Relaxed surfaces of Si3Ti2Ga (Pmma)

Miller indices refer to the conventional cell with roughly a = 3.6 Å, b = 3.5 Å, c = 14.3 Å. A slab's termination, or an adsorbate's site, needn't be the most stable one. Unless it was free, the lattice is the bulk crystal's, which may come from another functional.

A (001) slab (2 Ga, 6 Si and 4 Ti atoms), relaxed in r2SCAN:
12
Lattice="3.5539 0 0 0 3.6208 0 0 0 26.6485" pbc="T T F"
Ga 1.777 2.716 7.366
Ti 0 0.905 8.02
Si 1.777 0.905 9.937
Si 0 2.716 9.918
Ti 1.777 2.716 11.962
Si 0 0.905 12.539
Si 0 2.716 14.109
Ti 1.777 0.905 14.686
Si 0 0.905 16.731
Si 1.777 2.716 16.712
Ti 0 2.716 18.628
Ga 1.777 0.905 19.282

A (001) slab with H added as an adsorbate (8 Ga, 1 H, 24 Si and 16 Ti atoms), relaxed in r2SCAN with the first 24 atoms held:
49
Lattice="0 7.2416 0 -7.1079 -3.6208 0 0 0 26.6485" pbc="T T F"
Ga -5.331 -0.905 6.116
Ga -1.777 -0.905 6.116
Ga -5.331 2.716 6.116
Ga -1.777 2.716 6.116
Ti -3.554 0.905 6.77
Ti 0 0.905 6.77
Ti -3.554 4.526 6.77
Ti 0 4.526 6.77
Si -5.331 -2.716 8.687
Si -3.554 -0.905 8.668
Si -5.331 0.905 8.687
Si -1.777 0.905 8.687
Si -3.554 2.716 8.668
Si 0 2.716 8.668
Si -1.777 4.526 8.687
Si 0 6.336 8.668
Ti -5.331 -0.905 10.712
Ti -1.777 -0.905 10.712
Ti -5.331 2.716 10.712
Ti -1.777 2.716 10.712
Si -3.554 0.905 11.289
Si 0 0.905 11.289
Si -3.554 4.526 11.289
Si 0 4.526 11.289
Si -3.554 -0.905 12.855
Si -3.553 2.716 12.859
Si 0 2.716 12.855
Si -0.001 6.337 12.859
Ti -5.331 -2.716 13.442
Ti -5.331 0.906 13.442
Ti -1.777 0.906 13.443
Ti -1.777 4.526 13.443
Si -5.331 -0.905 15.442
Si -1.783 -0.905 15.458
Si -3.551 0.903 15.483
Si -0.003 0.909 15.482
Si -5.331 2.716 15.465
Si -1.771 2.716 15.458
Si -3.551 4.529 15.482
Si -0.003 4.524 15.483
Ti -7.062 -0.903 17.4
Ti -3.6 -0.903 17.4
Ti -3.531 2.717 17.377
Ti -0.023 6.338 17.377
Ga -1.777 0.907 18.027
Ga -5.331 1.015 18.013
Ga -5.331 4.421 18.007
Ga -1.777 4.528 18.027
H -5.331 -0.897 18.396

A (001) slab with H added as an adsorbate (8 Ga, 1 H, 24 Si and 16 Ti atoms), relaxed in r2SCAN with the first 24 atoms held:
49
Lattice="0 7.2416 0 -7.1079 -3.6208 0 0 0 26.6485" pbc="T T F"
Ga -5.331 -0.905 6.116
Ga -1.777 -0.905 6.116
Ga -5.331 2.716 6.116
Ga -1.777 2.716 6.116
Ti -3.554 0.905 6.77
Ti 0 0.905 6.77
Ti -3.554 4.526 6.77
Ti 0 4.526 6.77
Si -5.331 -2.716 8.687
Si -3.554 -0.905 8.668
Si -5.331 0.905 8.687
Si -1.777 0.905 8.687
Si -3.554 2.716 8.668
Si 0 2.716 8.668
Si -1.777 4.526 8.687
Si 0 6.336 8.668
Ti -5.331 -0.905 10.712
Ti -1.777 -0.905 10.712
Ti -5.331 2.716 10.712
Ti -1.777 2.716 10.712
Si -3.554 0.905 11.289
Si 0 0.905 11.289
Si -3.554 4.526 11.289
Si 0 4.526 11.289
Si -3.553 -0.905 12.863
Si -3.555 2.716 12.863
Si 0 2.716 12.859
Si 0 6.336 12.863
Ti -5.331 -2.713 13.435
Ti -5.331 0.903 13.435
Ti -1.776 0.908 13.435
Ti -1.776 4.524 13.435
Si -5.321 -0.905 15.462
Si -3.554 0.905 15.487
Si 0 0.904 15.482
Si -5.336 2.716 15.462
Si -1.787 2.716 15.462
Si -3.554 4.526 15.487
Si 0 4.527 15.482
Si -1.772 6.336 15.462
Ti -3.534 -0.905 17.373
Ti -3.574 2.716 17.373
Ti 0 2.716 17.402
Ti 0 6.336 17.355
Ga -5.353 -2.686 18.106
Ga -5.353 0.875 18.106
Ga -1.755 0.935 18.106
Ga -1.755 4.496 18.106
H 0 2.716 19.177

A (001) slab with CO added as an adsorbate (1 C, 8 Ga, 1 O, 24 Si and 16 Ti atoms), relaxed in r2SCAN with the first 24 atoms held:
50
Lattice="0 7.2416 0 -7.1079 -3.6208 0 0 0 26.6485" pbc="T T F"
Ga -5.331 -0.905 6.116
Ga -1.777 -0.905 6.116
Ga -5.331 2.716 6.116
Ga -1.777 2.716 6.116
Ti -3.554 0.905 6.77
Ti 0 0.905 6.77
Ti -3.554 4.526 6.77
Ti 0 4.526 6.77
Si -5.331 -2.716 8.687
Si -3.554 -0.905 8.668
Si -5.331 0.905 8.687
Si -1.777 0.905 8.687
Si -3.554 2.716 8.668
Si 0 2.716 8.668
Si -1.777 4.526 8.687
Si 0 6.336 8.668
Ti -5.331 -0.905 10.712
Ti -1.777 -0.905 10.712
Ti -5.331 2.716 10.712
Ti -1.777 2.716 10.712
Si -3.554 0.905 11.289
Si 0 0.905 11.289
Si -3.554 4.526 11.289
Si 0 4.526 11.289
Si -3.552 -0.905 12.859
Si -3.556 2.716 12.86
Si 0 2.716 12.858
Si 0 6.336 12.859
Ti -5.333 -2.712 13.437
Ti -5.333 0.901 13.437
Ti -1.775 0.909 13.437
Ti -1.775 4.522 13.437
Si -5.324 -0.905 15.465
Si -1.779 -0.905 15.457
Si -3.554 0.905 15.476
Si 0 0.899 15.486
Si -5.329 2.716 15.457
Si -1.784 2.716 15.465
Si -3.554 4.526 15.476
Si 0 4.532 15.486
Ti -3.542 -0.905 17.365
Ti -3.566 2.716 17.365
Ti 0 2.716 17.435
Ti 0 6.336 17.357
Ga -5.319 0.911 18.01
Ga -1.789 0.899 18.01
Ga -5.319 4.52 18.01
Ga -1.789 4.532 18.01
C -0.001 2.716 19.511
O -0.001 2.716 20.662
